Relaxed structures from a DFT study of these cases:
- an O vacancy near the interface of amorphous SiO2 on amorphous InGaZnO4
- an O vacancy with added H near the interface of amorphous SiO2 on amorphous InGaZnO4

They can include metastable forms and reference structures, such as a clean host or a free molecule. Learned potentials proposed many of the starting structures, and made any amorphous part.

A periodic cell (Ga20HIn20O149Si35Zn20, net moment 1 μB), relaxed in r2SCAN:
245
Lattice="11 0 0 0 11 0 0 0 26.3236" pbc="T T T"
O 4.806 10.306 0.015
Si 9.349 10.081 0.12
O 7.659 9.986 0.184
O 6.782 1.903 0.426
O 9.824 0.546 0.454
O 1.559 7.499 0.501
Zn 8.891 2.141 0.592
O 4.69 3.736 0.587
Zn 0.48 5.798 0.606
Ga 6.311 0.168 0.733
O 2.192 2.533 0.739
O 2.164 10.47 0.801
In 5.415 5.805 0.922
O 9.573 6.021 1.01
O 6.66 7.473 1.138
O 10.015 9.024 1.181
In 8.64 7.56 1.919
Ga 0.905 8.703 1.919
Zn 3.006 3.901 1.992
In 1.896 1.013 2.189
O 9.072 3.238 2.163
O 1.078 4.746 2.213
O 6.04 10.806 2.489
O 4.291 5.417 2.67
Zn 4.6 9.394 2.685
O 2.682 8.462 2.834
Ga 10.708 3.616 2.864
O 10.944 7.47 3.097
O 0.72 10.256 3.127
O 6.014 2.865 3.181
O 3.499 10.94 3.337
O 0.471 2.025 3.355
Zn 7.862 2.466 3.411
O 3.154 2.551 3.45
Zn 3.655 7.004 3.733
O 8.159 8.567 3.68
Ga 5.546 4.532 3.785
O 7.007 5.652 3.879
Zn 0.782 5.909 3.932
Zn 7.389 10.302 3.853
In 5.014 1.236 4.004
O 8.543 0.841 4.221
O 5.122 8.242 4.229
Ga 2.228 9.855 4.151
O 10.366 4.51 4.506
In 10.619 0.61 4.664
Zn 6.83 7.429 4.838
In 9.954 8.188 4.802
O 2.412 6.151 4.952
Ga 2.516 2.212 5.156
In 8.404 4.927 5.309
O 6.158 10.931 5.279
O 1.725 0.561 5.404
O 4.76 4.612 5.458
O 7.245 3.178 5.651
O 2.655 9.026 5.704
O 8.595 6.941 5.844
O 10.58 9.842 5.79
O 4.218 1.901 5.93
Zn 5.015 9.368 5.931
O 0.209 6.995 6.1
O 10.046 1.819 6.347
O 1.809 3.559 6.257
Ga 3.12 4.95 6.266
In 7.861 1.216 6.356
Zn 10.807 3.613 6.356
Ga 1.923 7.525 6.491
Ga 5.599 3.494 6.731
O 6.189 7.969 6.855
O 9.376 4.754 7.264
In 1.946 10.474 7.254
O 3.197 6.44 7.398
Ga 9.98 6.592 7.469
O 8.1 10.475 7.505
O 6.077 1.833 7.643
Zn 9.971 9.816 7.642
O 4.235 10.133 7.586
Ga 4.456 0.96 7.665
O 6.409 4.903 7.809
O 3.901 3.895 7.883
Zn 5.24 6.609 7.917
Ga 7.482 8.764 7.91
O 2.697 1.242 8.242
O 1.607 8.575 8.168
O 9.199 8.079 8.281
Zn 10.28 1.618 8.383
Ga 2.315 3.019 8.444
O 8.415 2.237 8.5
O 0.273 10.953 8.488
Ga 7.897 4.049 8.595
O 0.479 3.212 8.729
O 0.418 6.084 8.693
Ga 6.774 1.484 9.419
In 2.28 6.941 9.387
O 4.442 7.562 9.501
Ga 10.763 4.667 9.636
O 6.83 8.999 9.637
O 4.986 0.714 9.713
In 4.76 9.599 9.741
Zn 4.766 4.093 9.779
O 8.923 5.015 9.813
Zn 0.892 9.624 9.983
O 6.549 3.284 10.056
O 3.048 3.062 10.249
O 3.453 5.557 10.585
O 2.808 10.093 10.707
O 7.543 0.644 10.883
In 3.082 1.112 10.887
In 8.325 9.603 10.93
O 10.272 10.283 10.874
O 1.393 7.969 11.084
Ga 8.103 5.855 11.239
O 9.702 2.45 11.348
O 0.429 4.966 11.337
O 6.278 5.897 11.311
Ga 4.703 6.806 11.303
Zn 2.281 4.294 11.549
O 9.012 7.365 11.7
Ga 10.531 0.874 11.798
O 1.232 1.549 11.892
In 7.694 2.507 11.894
O 4.743 8.593 11.992
In 0.143 6.931 12.394
O 8.116 4.508 12.541
Zn 10.245 3.923 12.578
In 2.671 8.939 12.696
O 5.76 2.77 12.831
O 7.558 9.499 12.894
O 3.596 1.291 12.966
O 4.379 5.939 13.125
In 6.123 4.797 13.305
O 9.92 0.07 13.427
O 2.409 4.213 13.495
O 2.055 6.935 13.516
Ga 5.748 9.202 13.5
Zn 8.53 7.936 13.616
O 5.892 0.198 13.654
Si 5.027 1.565 13.669
O 10.296 5.569 13.733
O 10.407 8.429 13.744
O 1.383 10.203 13.713
Zn 7.907 0.166 13.87
In 1.775 2.06 13.874
Si 2.994 5.683 13.98
O 8.172 2.057 14.089
O 10.757 2.735 14.053
Si 10.862 9.925 14.146
O 6.632 7.724 14.399
O 4.091 9.183 14.467
Si 9.439 2.569 14.987
O 4.696 2.132 15.143
Si 9.781 5.476 15.249
O 6.381 5.203 15.259
O 8.635 6.639 15.463
O 9.109 4.045 15.58
O 3.353 5.668 15.563
Si 6.975 6.639 15.582
O 10.468 10.082 15.73
O 1.776 1.803 15.849
Si 4.043 9.585 16.048
O 9.713 1.575 16.235
O 0.043 5.723 16.209
O 5.404 10.439 16.295
O 2.693 10.365 16.427
O 7.938 10.706 16.381
Si 9.536 0.026 16.64
Si 4.831 2.287 16.75
Si 2.332 0.855 16.992
O 6.569 7.176 17.042
O 4.19 8.34 17.042
O 4.531 3.813 17.09
Si 3.568 5.095 17.069
Si 6.557 0.108 17.19
O 6.303 1.716 17.181
O 3.749 1.414 17.569
O 2.079 4.8 17.653
Si 0.618 5.504 17.684
Si 5.215 7.433 17.895
O 4.353 6.087 18.088
O 1.307 0.78 18.236
O 9.88 10.78 18.189
O 0.739 6.998 18.305
O 10.591 4.606 18.556
O 6.569 10.563 18.707
Si 10.928 0.674 19.054
O 10.17 2.084 19.272
O 5.758 8.117 19.269
H 5.612 3.377 19.568
O 2.732 8.168 19.641
Si 1.324 7.375 19.75
Si 10.403 3.584 19.792
Si 5.943 9.629 19.873
O 4.437 10.044 20.32
O 3.231 3.862 20.361
O 1.584 6.002 20.54
O 0.226 10.988 20.473
O 0.308 8.342 20.56
O 0.733 3.534 20.693
Si 4.816 3.913 20.668
O 9.163 4.082 20.727
O 5.158 5.485 20.898
Si 3.423 8.929 20.902
Si 1.934 4.52 21.053
O 6.812 9.756 21.22
Si 0.669 9.719 21.354
O 2.254 9.707 21.698
O 4.134 7.804 21.843
O 5.072 3.072 22.033
Si 5.048 6.5 22.141
Si 8.893 3.959 22.317
O 6.559 6.968 22.411
O 7.629 3.009 22.593
O 2.106 4.675 22.645
O 6.134 0.826 22.814
O 10.91 9.79 22.756
Si 6.827 10.36 22.751
O 8.971 8.035 22.853
Si 6.177 2.421 23.009
O 10.246 3.438 23.02
O 8.596 5.408 23.042
O 8.409 10.608 23.064
Si 7.917 6.887 23.24
O 4.46 5.653 23.42
Si 9.496 9.473 23.422
O 6.169 9.366 23.817
Si 2.996 5.095 23.911
O 5.81 2.833 24.534
Si 10.634 3.447 24.598
O 2.364 6.386 24.68
O 0.808 2.364 24.826
O 3.023 3.748 24.827
O 7.628 6.936 24.842
O 9.728 9.432 25.007
O 3.061 0.961 25.125
O 2.857 9.112 25.064
O 10.956 4.938 25.19
O 9.193 3.165 25.329
Si 2.311 2.401 25.446
In 8.742 5.263 25.648
In 6.211 8.466 25.637
Si 2.761 7.598 25.693
Si 3.199 10.501 25.882
Si 5.989 3.206 26.101
O 4.312 7.288 26.178
O 6.901 4.559 26.285

A periodic cell (Ga20HIn20O149Si35Zn20, net moment 1 μB), relaxed in r2SCAN:
245
Lattice="11 0 0 0 11 0 0 0 26.3236" pbc="T T T"
O 4.792 10.312 0.041
Si 9.344 10.09 0.122
O 7.654 9.993 0.186
O 9.813 0.559 0.442
O 6.772 1.909 0.417
O 1.562 7.506 0.505
Zn 8.881 2.153 0.601
O 4.682 3.749 0.579
Zn 0.484 5.807 0.606
Ga 6.308 0.177 0.738
O 2.192 2.541 0.742
O 2.143 10.474 0.806
In 5.417 5.813 0.928
O 9.579 6.032 1.019
O 6.669 7.478 1.145
O 10.015 9.042 1.19
In 8.65 7.57 1.934
Ga 0.914 8.724 1.917
Zn 3.012 3.909 1.997
In 1.905 1.027 2.198
O 9.069 3.246 2.174
O 1.084 4.757 2.212
O 6.057 10.818 2.497
O 4.301 5.425 2.676
Zn 4.616 9.406 2.685
O 2.694 8.476 2.83
Ga 10.708 3.631 2.864
O 10.952 7.49 3.102
O 0.731 10.271 3.139
O 6.02 2.876 3.178
O 3.513 10.953 3.334
O 0.473 2.041 3.351
Zn 7.87 2.486 3.446
O 3.163 2.562 3.458
Zn 3.666 7.017 3.732
O 8.166 8.571 3.697
Ga 5.559 4.542 3.79
O 7.021 5.663 3.897
Zn 0.796 5.927 3.925
Zn 7.401 10.312 3.863
In 5.028 1.247 4.012
Ga 2.246 9.864 4.149
O 8.558 0.847 4.235
O 5.132 8.253 4.23
O 10.37 4.537 4.503
In 10.639 0.624 4.667
In 9.966 8.202 4.813
O 2.424 6.168 4.947
Zn 6.834 7.436 4.855
Ga 2.538 2.236 5.171
In 8.41 4.941 5.339
O 6.165 10.937 5.284
O 1.747 0.584 5.413
O 4.777 4.621 5.462
O 7.27 3.175 5.63
O 2.668 9.042 5.704
O 10.576 9.863 5.801
O 4.241 1.925 5.946
O 8.608 6.955 5.869
Zn 5.02 9.374 5.933
O 0.218 7.006 6.107
O 10.085 1.855 6.335
O 1.837 3.588 6.263
Zn 10.844 3.65 6.33
Ga 3.142 4.977 6.271
In 7.892 1.225 6.363
Ga 1.931 7.542 6.489
Ga 5.62 3.501 6.734
O 6.189 7.971 6.869
O 9.411 4.76 7.285
In 1.975 10.503 7.258
O 3.186 6.456 7.403
Ga 9.984 6.616 7.478
O 8.108 10.492 7.526
O 6.115 1.838 7.647
O 4.234 10.162 7.575
Ga 4.486 0.983 7.679
Zn 9.987 9.838 7.661
O 6.466 4.892 7.785
O 3.951 3.941 7.909
Ga 7.489 8.776 7.908
Zn 5.269 6.613 7.979
O 1.589 8.607 8.159
O 2.733 1.276 8.283
O 9.204 8.103 8.297
Zn 10.348 1.661 8.351
O 8.466 2.216 8.492
Ga 2.389 3.065 8.503
O 0.302 10.983 8.485
Ga 7.93 4.027 8.603
O 0.389 6.124 8.727
O 0.548 3.236 8.784
Ga 6.831 1.44 9.418
In 2.251 6.983 9.386
O 4.372 7.613 9.472
Ga 10.764 4.682 9.648
O 6.822 9.017 9.629
O 5.03 0.704 9.715
In 4.759 9.61 9.722
Zn 4.894 4.214 9.813
O 8.927 4.953 9.877
O 6.61 3.231 10.046
Zn 0.895 9.659 9.981
O 3.168 3.091 10.29
O 3.367 5.631 10.611
O 6.176 5.871 10.713
O 2.824 10.104 10.719
O 10.256 10.305 10.849
O 7.585 0.647 10.929
In 3.103 1.126 10.872
In 8.324 9.575 10.928
O 1.349 8.014 11.093
Ga 7.941 5.857 11.178
O 0.458 4.972 11.347
Ga 4.71 6.79 11.26
O 9.69 2.502 11.401
Zn 2.309 4.291 11.548
O 8.929 7.327 11.671
Ga 10.509 0.891 11.772
O 1.223 1.564 11.868
In 7.671 2.577 11.872
O 4.749 8.535 12.013
In 0.128 6.914 12.364
Zn 10.346 3.904 12.59
O 7.855 4.611 12.571
In 2.67 8.932 12.68
O 5.726 2.696 12.849
O 7.548 9.462 12.897
O 3.577 1.196 12.985
O 4.481 5.83 13.099
O 9.913 0.07 13.405
O 2.447 4.168 13.494
O 2.117 6.882 13.453
Ga 5.747 9.147 13.519
In 6.07 4.601 13.631
Zn 8.514 7.879 13.582
O 5.882 0.135 13.686
Si 5.003 1.484 13.685
O 10.234 5.55 13.702
O 10.39 8.411 13.703
O 1.367 10.188 13.706
Zn 7.897 0.18 13.769
In 1.769 1.997 13.869
Si 3.052 5.64 13.941
O 8.16 2.072 14.069
O 10.769 2.72 14.081
Si 10.84 9.909 14.121
O 6.632 7.643 14.384
O 4.085 9.129 14.485
Si 9.431 2.55 14.984
O 4.698 2.108 15.147
Si 9.777 5.457 15.244
O 6.381 5.212 15.503
O 3.422 5.643 15.526
O 8.654 6.633 15.498
O 9.095 4.03 15.572
Si 7.003 6.67 15.651
O 10.434 10.053 15.703
O 1.783 1.785 15.85
Si 4.023 9.551 16.061
O 9.684 1.544 16.222
O 0.063 5.69 16.175
O 5.381 10.408 16.313
O 2.667 10.335 16.412
O 7.917 10.665 16.404
Si 9.511 10.993 16.63
Si 4.816 2.242 16.764
Si 2.319 0.822 16.991
Si 3.609 5.09 17.047
O 4.504 3.763 17.095
O 6.607 7.326 17.062
O 4.154 8.325 17.083
Si 6.542 0.072 17.203
O 6.292 1.683 17.186
O 3.74 1.36 17.577
O 2.114 4.849 17.632
Si 0.631 5.503 17.662
Si 5.229 7.453 17.914
O 4.444 6.055 18.052
O 1.297 0.756 18.235
O 9.877 10.757 18.175
O 0.71 6.999 18.289
O 10.623 4.581 18.532
O 6.546 10.544 18.726
Si 10.913 0.659 19.045
O 10.162 2.074 19.252
O 5.734 8.107 19.315
H 5.602 3.385 19.564
O 2.709 8.144 19.645
Si 1.29 7.368 19.741
Si 10.414 3.571 19.777
Si 5.919 9.626 19.901
O 4.407 10.036 20.331
O 3.227 3.883 20.356
O 1.53 5.987 20.525
O 0.277 8.339 20.548
O 0.201 10.983 20.47
O 0.739 3.506 20.686
Si 4.812 3.922 20.666
O 9.177 4.082 20.71
O 5.162 5.492 20.9
Si 3.396 8.914 20.905
Si 1.919 4.518 21.05
O 6.787 9.768 21.245
Si 0.642 9.712 21.35
O 2.225 9.693 21.694
O 4.107 7.795 21.852
O 5.064 3.076 22.028
Si 5.037 6.501 22.147
Si 8.892 3.966 22.3
O 6.541 6.986 22.422
O 7.626 3.014 22.567
O 2.094 4.689 22.64
O 6.123 0.84 22.834
O 10.89 9.79 22.753
Si 6.81 10.372 22.774
O 8.954 8.042 22.854
Si 6.175 2.437 23.006
O 10.239 3.447 23.019
O 8.585 5.415 23.011
O 8.393 10.614 23.083
Si 7.907 6.887 23.237
O 4.453 5.646 23.42
Si 9.48 9.476 23.43
O 6.148 9.381 23.839
Si 2.987 5.096 23.91
O 5.819 2.87 24.527
Si 10.624 3.454 24.599
O 2.364 6.388 24.685
O 0.796 2.37 24.831
O 3.013 3.745 24.819
O 7.625 6.929 24.84
O 9.722 9.428 25.014
O 3.05 0.962 25.133
O 2.856 9.116 25.071
O 10.949 4.946 25.19
O 9.183 3.175 25.331
Si 2.301 2.403 25.449
In 6.214 8.468 25.648
In 8.742 5.271 25.663
Si 2.763 7.601 25.697
Si 3.189 10.504 25.894
Si 5.986 3.219 26.101
O 4.315 7.292 26.179
O 6.905 4.565 26.308

A periodic cell (Ga20HIn20O149Si35Zn20, charge -1), relaxed in r2SCAN:
245
Lattice="11 0 0 0 11 0 0 0 26.3236" pbc="T T T"
Si 9.346 10.072 0.118
O 7.658 9.994 0.169
O 9.832 0.54 0.418
O 6.79 1.905 0.41
O 1.551 7.51 0.489
Zn 8.899 2.132 0.591
O 4.687 3.727 0.579
Zn 0.488 5.798 0.604
Ga 6.312 0.174 0.729
O 2.185 2.54 0.73
O 2.183 10.492 0.79
In 5.408 5.808 0.931
O 9.585 6.019 1.013
O 6.67 7.468 1.13
O 10.002 9.02 1.187
In 8.641 7.541 1.949
Ga 0.887 8.69 1.934
Zn 2.994 3.905 1.998
O 9.063 3.244 2.149
In 1.899 1.016 2.19
O 1.076 4.75 2.209
O 6.037 10.805 2.48
O 4.275 5.412 2.668
Zn 4.599 9.389 2.689
O 2.66 8.457 2.834
Ga 10.701 3.619 2.856
O 10.922 7.463 3.105
O 0.714 10.257 3.119
O 6.008 2.87 3.172
O 0.454 2.022 3.335
O 3.499 10.933 3.335
O 3.143 2.546 3.444
Zn 7.859 2.475 3.413
Zn 3.644 7.002 3.731
O 8.15 8.566 3.697
Ga 5.543 4.537 3.783
O 7.004 5.661 3.869
Zn 0.773 5.908 3.941
Zn 7.383 10.304 3.853
In 5.013 1.238 4
Ga 2.221 9.855 4.149
O 8.539 0.843 4.212
O 5.109 8.238 4.224
O 10.364 4.508 4.502
In 10.612 0.611 4.66
Zn 6.819 7.428 4.847
In 9.945 8.192 4.822
O 2.405 6.152 4.955
Ga 2.513 2.216 5.156
In 8.4 4.929 5.305
O 6.15 10.931 5.277
O 1.72 0.565 5.395
O 4.756 4.614 5.457
O 7.24 3.177 5.648
O 2.651 9.028 5.704
O 10.598 9.845 5.8
O 4.213 1.903 5.926
O 8.59 6.939 5.864
Zn 5.003 9.367 5.927
O 0.204 6.992 6.11
O 10.04 1.816 6.347
O 1.803 3.56 6.261
Ga 3.116 4.952 6.268
In 7.853 1.211 6.351
Zn 10.801 3.61 6.351
Ga 1.919 7.527 6.496
Ga 5.598 3.495 6.729
O 6.177 7.967 6.848
In 1.93 10.478 7.249
O 9.373 4.748 7.268
O 3.193 6.44 7.402
Ga 9.973 6.591 7.479
O 8.095 10.471 7.505
O 6.072 1.831 7.644
Zn 9.964 9.816 7.647
O 4.228 10.135 7.586
Ga 4.448 0.961 7.659
O 6.407 4.899 7.815
O 3.898 3.893 7.884
Zn 5.238 6.605 7.918
Ga 7.476 8.757 7.901
O 2.691 1.241 8.243
O 1.608 8.577 8.178
O 9.194 8.08 8.298
Zn 10.274 1.618 8.381
Ga 2.308 3.02 8.445
O 8.41 2.234 8.507
O 0.266 10.954 8.498
Ga 7.905 4.05 8.583
O 0.474 3.206 8.74
O 0.411 6.086 8.708
Ga 6.768 1.485 9.419
In 2.28 6.934 9.391
O 4.439 7.558 9.507
Ga 10.764 4.662 9.645
O 6.82 8.994 9.63
O 4.983 0.717 9.719
In 4.753 9.6 9.727
Zn 4.762 4.093 9.772
O 8.922 5.004 9.823
Zn 0.897 9.617 9.978
O 6.544 3.284 10.066
O 3.043 3.062 10.253
O 3.459 5.554 10.601
O 2.808 10.092 10.717
O 7.545 0.645 10.887
In 3.086 1.111 10.888
In 8.329 9.601 10.898
O 10.282 10.27 10.892
O 1.397 7.964 11.095
Ga 8.109 5.855 11.242
O 6.288 5.914 11.342
Ga 4.706 6.81 11.304
O 9.706 2.445 11.364
O 0.429 4.96 11.351
Zn 2.283 4.292 11.555
O 9.025 7.36 11.704
Ga 10.539 0.867 11.797
O 1.237 1.544 11.907
In 7.691 2.522 11.877
O 4.744 8.591 12.004
In 0.145 6.927 12.398
Zn 10.244 3.92 12.588
O 8.122 4.508 12.55
In 2.672 8.938 12.691
O 5.768 2.775 12.85
O 7.557 9.502 12.87
O 3.602 1.294 12.977
O 4.381 5.945 13.143
In 6.128 4.806 13.31
O 9.935 0.073 13.44
O 2.414 4.212 13.507
O 2.051 6.934 13.535
Ga 5.755 9.205 13.497
Zn 8.533 7.949 13.599
O 5.897 0.199 13.666
Si 5.033 1.566 13.677
O 10.292 5.569 13.744
O 1.393 10.194 13.737
Zn 7.918 0.178 13.808
O 10.407 8.427 13.758
In 1.779 2.062 13.88
Si 2.995 5.684 13.988
O 8.177 2.057 14.098
O 10.764 2.74 14.073
Si 10.869 9.922 14.157
O 6.662 7.741 14.414
O 4.104 9.181 14.48
Si 9.442 2.565 14.997
O 4.7 2.126 15.156
O 6.388 5.218 15.268
Si 9.785 5.471 15.26
O 8.65 6.636 15.501
O 9.113 4.041 15.598
O 3.354 5.668 15.576
Si 6.992 6.649 15.593
O 10.475 10.079 15.743
O 1.788 1.809 15.861
Si 4.052 9.587 16.055
O 9.715 1.572 16.248
O 0.06 5.71 16.209
O 5.41 10.442 16.314
O 2.704 10.369 16.439
O 7.946 10.695 16.416
Si 9.542 0.021 16.65
Si 4.841 2.288 16.759
Si 2.345 0.859 17
O 4.542 3.814 17.1
Si 3.578 5.096 17.076
O 6.576 7.188 17.052
O 4.191 8.344 17.056
Si 6.565 0.111 17.203
O 6.313 1.72 17.193
O 3.759 1.42 17.584
O 2.092 4.801 17.671
Si 0.629 5.502 17.685
Si 5.221 7.438 17.901
O 4.363 6.089 18.096
O 9.898 10.774 18.198
O 1.325 0.78 18.25
O 0.743 7.001 18.302
O 10.599 4.608 18.558
O 6.566 10.574 18.725
Si 10.942 0.673 19.059
O 10.182 2.083 19.27
O 5.761 8.12 19.278
H 5.607 3.376 19.562
O 2.734 8.172 19.642
Si 1.324 7.381 19.746
Si 10.41 3.583 19.791
Si 5.946 9.631 19.883
O 4.439 10.044 20.334
O 3.233 3.873 20.36
O 1.578 6.007 20.539
O 0.235 10.995 20.484
O 0.308 8.35 20.553
O 0.739 3.536 20.693
Si 4.819 3.911 20.666
O 9.163 4.074 20.717
O 5.171 5.481 20.899
Si 3.425 8.925 20.907
Si 1.936 4.528 21.053
O 6.821 9.756 21.224
Si 0.671 9.72 21.359
O 2.256 9.701 21.704
O 4.133 7.795 21.841
O 5.071 3.059 22.024
Si 5.054 6.496 22.143
Si 8.891 3.958 22.308
O 6.562 6.973 22.406
O 7.626 3.006 22.579
O 2.108 4.686 22.643
O 6.14 0.822 22.814
O 8.974 8.034 22.837
O 10.913 9.785 22.759
Si 6.834 10.357 22.757
Si 6.177 2.418 23.006
O 10.243 3.437 23.012
O 8.595 5.41 23.012
O 8.416 10.606 23.069
Si 7.922 6.885 23.234
O 4.464 5.649 23.417
Si 9.497 9.464 23.425
O 6.176 9.356 23.812
Si 2.995 5.108 23.913
O 5.809 2.837 24.524
Si 10.634 3.454 24.592
O 2.366 6.409 24.662
O 0.811 2.372 24.808
O 3.02 3.763 24.825
O 7.64 6.932 24.833
O 9.728 9.406 25.008
O 3.064 0.977 25.104
O 2.858 9.126 25.054
O 10.96 4.945 25.175
O 9.197 3.167 25.325
Si 2.311 2.41 25.442
In 6.214 8.467 25.643
In 8.742 5.263 25.665
Si 2.759 7.614 25.69
Si 3.208 10.518 25.87
Si 5.988 3.208 26.096
O 4.306 7.296 26.174
O 6.894 4.565 26.27
O 4.818 10.324 26.303

A periodic cell (Ga20HIn20O149Si35Zn20, net moment 1 μB), relaxed in r2SCAN:
245
Lattice="11 0 0 0 11 0 0 0 26.3236" pbc="T T T"
O 6.902 4.568 0.013
O 4.827 10.357 0.01
Si 9.362 10.078 0.092
O 7.675 10.006 0.198
O 9.841 0.559 0.33
O 6.78 1.913 0.375
O 4.651 3.756 0.534
O 1.618 7.477 0.463
Zn 8.916 2.139 0.61
Zn 0.533 5.789 0.642
O 2.172 2.556 0.701
Ga 6.326 0.192 0.757
O 2.181 10.501 0.789
In 5.45 5.821 0.997
O 9.644 6.025 1.068
O 6.744 7.459 1.169
O 10.057 9.044 1.158
Ga 0.943 8.715 1.935
Zn 3.01 3.908 2.012
In 8.722 7.575 1.988
In 1.93 1.033 2.204
O 9.06 3.25 2.161
O 1.098 4.747 2.236
O 6.088 10.8 2.504
O 4.309 5.402 2.696
Zn 4.656 9.387 2.742
O 2.705 8.462 2.828
Ga 10.698 3.633 2.878
O 10.953 7.493 3.109
O 0.759 10.269 3.124
O 6.016 2.862 3.151
O 0.444 2.021 3.298
O 3.543 10.933 3.332
O 3.148 2.538 3.44
Zn 7.877 2.507 3.48
O 8.188 8.569 3.731
Ga 5.58 4.521 3.814
Zn 3.668 7.003 3.757
O 7.038 5.648 3.927
Zn 7.426 10.306 3.898
In 5.061 1.222 4.022
Zn 0.792 5.921 3.966
O 8.578 0.848 4.237
Ga 2.261 9.867 4.161
O 5.146 8.217 4.262
O 10.366 4.534 4.517
In 10.66 0.628 4.667
Zn 6.845 7.412 4.907
In 9.978 8.204 4.852
O 2.434 6.152 4.953
Ga 2.58 2.232 5.185
O 6.17 10.895 5.295
O 1.775 0.579 5.386
In 8.406 4.945 5.413
O 4.781 4.594 5.468
O 7.289 3.152 5.582
O 2.673 9.02 5.708
O 10.65 9.861 5.802
O 4.28 1.911 5.927
O 8.616 6.965 5.905
Zn 5.034 9.317 5.977
O 0.216 6.995 6.122
O 10.125 1.867 6.325
O 1.879 3.576 6.28
Ga 3.171 4.993 6.302
In 7.936 1.244 6.372
Zn 10.884 3.661 6.354
Ga 1.92 7.54 6.527
Ga 5.643 3.503 6.75
O 6.214 7.931 6.938
In 1.99 10.498 7.25
O 9.463 4.767 7.32
O 3.048 6.403 7.46
Ga 10.01 6.628 7.526
O 8.183 10.488 7.458
O 6.147 1.823 7.631
O 4.25 10.145 7.581
Ga 4.517 0.965 7.671
O 6.605 4.904 7.674
Zn 10.048 9.838 7.668
O 4.015 3.912 7.922
Ga 7.527 8.814 7.879
O 2.755 1.27 8.203
O 1.59 8.623 8.187
O 9.229 8.129 8.319
Zn 10.376 1.666 8.356
Zn 5.645 6.594 8.351
O 0.334 0.004 8.49
O 8.5 2.209 8.47
Ga 2.411 3.039 8.471
Ga 7.973 4.018 8.615
O 0.573 3.252 8.76
O 0.366 6.161 8.8
Ga 6.833 1.448 9.425
In 2.289 6.957 9.411
O 4.36 7.615 9.507
O 6.837 9.074 9.587
O 5.04 0.705 9.704
Ga 10.778 4.672 9.666
In 4.759 9.602 9.724
O 6.633 3.281 9.945
Zn 4.855 4.112 9.851
O 8.944 4.885 9.955
Zn 0.94 9.641 9.982
O 3.147 3.031 10.268
O 6.262 6.061 10.445
O 3.467 5.557 10.606
O 2.851 10.104 10.748
O 7.678 0.677 10.88
In 8.367 9.59 10.876
O 10.316 10.297 10.86
In 3.158 1.113 10.975
O 1.386 7.994 11.103
Ga 7.913 5.83 11.229
O 0.535 4.961 11.336
Ga 4.769 6.723 11.325
O 9.765 2.504 11.418
Zn 2.363 4.256 11.545
O 8.952 7.287 11.661
Ga 10.57 0.878 11.8
In 7.733 2.665 11.808
O 1.27 1.578 11.956
O 4.755 8.478 12.06
In 0.127 6.893 12.342
O 5.711 2.496 12.384
Zn 10.565 3.821 12.605
O 7.599 4.639 12.61
In 2.687 8.911 12.715
O 7.554 9.457 12.802
O 3.598 1.095 13.072
O 4.555 5.707 13.111
O 9.921 0.05 13.4
O 2.167 6.847 13.418
O 2.441 4.147 13.481
Zn 8.496 7.892 13.54
Ga 5.751 9.184 13.527
Zn 7.901 0.208 13.63
Si 5.099 1.522 13.563
O 10.202 5.488 13.633
O 5.921 0.117 13.688
O 10.389 8.376 13.69
O 1.363 10.144 13.757
In 5.944 4.208 13.906
Si 3.098 5.605 13.915
In 1.883 2.007 13.976
O 8.204 2.094 14.003
O 10.848 2.682 14.145
Si 10.825 9.874 14.125
O 6.658 7.764 14.436
O 4.07 9.175 14.515
O 5.079 2.52 14.813
Si 9.452 2.534 14.963
Si 9.747 5.437 15.179
O 8.652 6.626 15.45
O 9.087 4.011 15.549
O 3.388 5.616 15.517
O 6.334 5.295 15.556
Si 7 6.718 15.643
O 10.357 10.007 15.693
O 2.041 1.962 15.97
O 0.056 5.678 16.092
Si 4.025 9.651 16.073
O 9.698 1.528 16.205
O 5.334 10.571 16.296
O 7.865 10.739 16.421
O 2.693 10.45 16.493
Si 9.468 10.982 16.611
Si 3.569 5.097 17.04
Si 2.414 0.935 17.118
O 4.361 3.715 17.127
O 6.646 7.383 17.081
O 4.203 8.432 17.113
Si 6.499 0.156 17.214
O 6.286 1.749 17.406
Si 0.562 5.525 17.599
O 2.07 4.943 17.68
Si 4.908 2.455 17.945
Si 5.243 7.475 17.883
O 3.737 1.343 17.982
O 4.432 6.093 17.997
O 1.232 0.846 18.228
O 0.55 7.019 18.244
O 9.856 10.733 18.157
O 10.528 4.599 18.448
O 6.513 10.492 18.704
Si 10.844 0.698 19.001
O 10.027 2.087 19.167
H 5.218 2.892 19.323
O 5.689 8.059 19.357
O 2.581 8.121 19.588
Si 10.287 3.58 19.67
Si 1.117 7.424 19.68
Si 5.857 9.61 19.868
O 4.324 10.041 20.223
O 0.141 8.459 20.441
O 0.115 0.095 20.474
O 0.627 3.513 20.577
O 1.28 6.079 20.568
O 3.091 4.077 20.679
O 9.091 4.077 20.66
O 5.323 5.501 20.779
Si 3.283 8.957 20.783
Si 1.619 4.62 21.119
O 6.654 9.741 21.262
Si 0.545 9.787 21.293
Si 4.477 4.274 21.41
O 2.14 9.728 21.605
O 4.026 7.833 21.749
Si 5.033 6.624 21.933
O 5.134 2.97 21.975
Si 8.851 3.948 22.255
O 7.655 2.916 22.56
O 6.402 6.982 22.605
O 1.643 4.757 22.731
O 10.838 9.777 22.721
O 4.158 5.335 22.827
O 8.88 8.022 22.805
Si 6.764 10.327 22.79
O 6.075 0.792 22.918
O 8.463 5.397 22.897
Si 6.221 2.375 23.046
O 10.205 3.491 22.995
O 8.353 10.589 23.033
Si 7.875 6.859 23.264
Si 9.431 9.449 23.398
Si 2.752 5.061 23.843
O 6.155 9.327 23.87
O 5.826 2.94 24.504
Si 10.624 3.48 24.573
O 2.556 6.465 24.57
O 2.974 3.727 24.709
O 0.779 2.365 24.77
O 7.684 6.892 24.868
O 9.671 9.377 24.977
O 3.053 0.972 25.089
O 2.909 9.134 25.063
O 0.017 4.95 25.18
O 9.199 3.208 25.336
Si 2.27 2.385 25.421
Si 2.84 7.629 25.698
In 6.269 8.473 25.707
In 8.759 5.262 25.763
Si 3.227 10.53 25.886
Si 5.98 3.231 26.109
O 4.378 7.298 26.186
